Relaxed point defects in Au2In (I4/mmm)

Each is one defect in a periodic cell, named by the atoms that it adds and removes. Nearby atoms may have rearranged, and its site needn't be the most stable one. Unless it was free, the lattice is the bulk crystal's, which may come from another functional.

One Au vacancy (Au31In16), relaxed in r2SCAN:
47
Lattice="7.4324 7.4324 0 0 -7.4324 8.435 14.8647 -14.8647 16.87" pbc="T T T"
Au 3.663 0 2.815
Au 7.432 3.769 2.815
Au 3.716 -3.716 5.574
Au 7.432 0 5.727
Au 1.863 -5.569 7.036
Au 5.577 -5.577 7.006
Au 5.569 -1.863 7.036
Au 9.296 -1.863 7.036
In 3.722 -7.432 8.443
In 3.716 -3.716 8.405
In 7.432 -3.722 8.443
Au 5.584 -5.584 9.85
Au 9.281 -5.584 9.85
Au 9.254 -1.822 9.849
Au 13.016 -1.849 9.85
Au 11.201 -7.432 11.25
Au 14.865 -3.769 11.25
Au 11.149 -3.716 11.2
Au 7.432 -7.432 11.294
In 13.067 -5.635 12.626
In 5.57 -9.295 12.651
In 9.295 -9.295 12.651
In 9.295 -5.57 12.651
Au 11.149 -11.149 14.009
Au 14.865 -7.432 13.951
Au 7.432 -11.114 14.076
Au 11.114 -7.432 14.076
Au 9.287 -13.01 15.441
Au 13.01 -9.287 15.441
Au 16.72 -9.287 15.441
Au 13.002 -13.002 15.471
In 11.149 -11.149 16.84
In 11.143 -14.865 16.878
In 14.865 -11.143 16.878
In 14.865 -7.432 16.861
In 14.865 -14.865 17.045
Au 13.043 -13.043 18.284
Au 16.686 -13.043 18.284
Au 16.714 -9.281 18.285
Au 20.475 -9.254 18.284
Au 18.581 -11.149 19.635
In 13.067 -16.663 21.061
In 16.663 -16.663 21.061
In 16.663 -13.067 21.061
In 20.435 -13.002 21.086
Au 14.865 -18.615 22.511
Au 18.615 -14.865 22.511

One In vacancy (Au32In15), relaxed in r2SCAN:
47
Lattice="7.4324 7.4324 0 0 -7.4324 8.435 14.8647 -14.8647 16.87" pbc="T T T"
In 3.716 3.716 0
Au 3.715 0 2.805
Au 7.432 3.718 2.805
In 5.58 -1.853 4.219
In 5.58 1.853 4.219
In 9.285 1.853 4.219
Au 3.716 -3.716 5.624
Au 7.432 0 5.693
Au 1.805 -5.628 7.028
Au 5.576 -5.576 7.032
Au 5.628 -1.805 7.028
Au 9.237 -1.805 7.028
In 3.6 -7.432 8.435
In 7.432 -7.432 8.435
In 11.149 -3.716 8.435
In 7.432 -3.6 8.435
Au 5.576 -5.576 9.838
Au 9.289 -5.576 9.838
Au 13.009 -1.856 9.838
Au 9.237 -1.805 9.842
Au 7.432 -7.432 11.244
Au 11.15 -7.432 11.24
Au 11.149 -3.716 11.246
Au 14.865 -3.718 11.24
In 9.285 -9.285 12.654
In 13.012 -5.58 12.651
Au 7.432 -11.147 14.065
Au 11.149 -11.149 14.059
Au 11.147 -7.432 14.065
Au 14.865 -7.432 14.061
Au 13.06 -13.06 15.463
Au 9.289 -13.009 15.467
Au 13.009 -9.289 15.467
Au 16.721 -9.289 15.467
In 11.265 -14.865 16.87
In 14.865 -11.265 16.87
Au 13.06 -13.06 18.277
Au 16.669 -13.06 18.277
Au 16.721 -9.289 18.273
Au 20.493 -9.237 18.277
Au 14.865 -14.865 19.612
Au 18.581 -11.149 19.681
In 13.012 -16.717 21.086
In 16.717 -16.717 21.086
In 16.717 -13.012 21.086
Au 14.865 -18.583 22.5
Au 18.583 -14.865 22.5
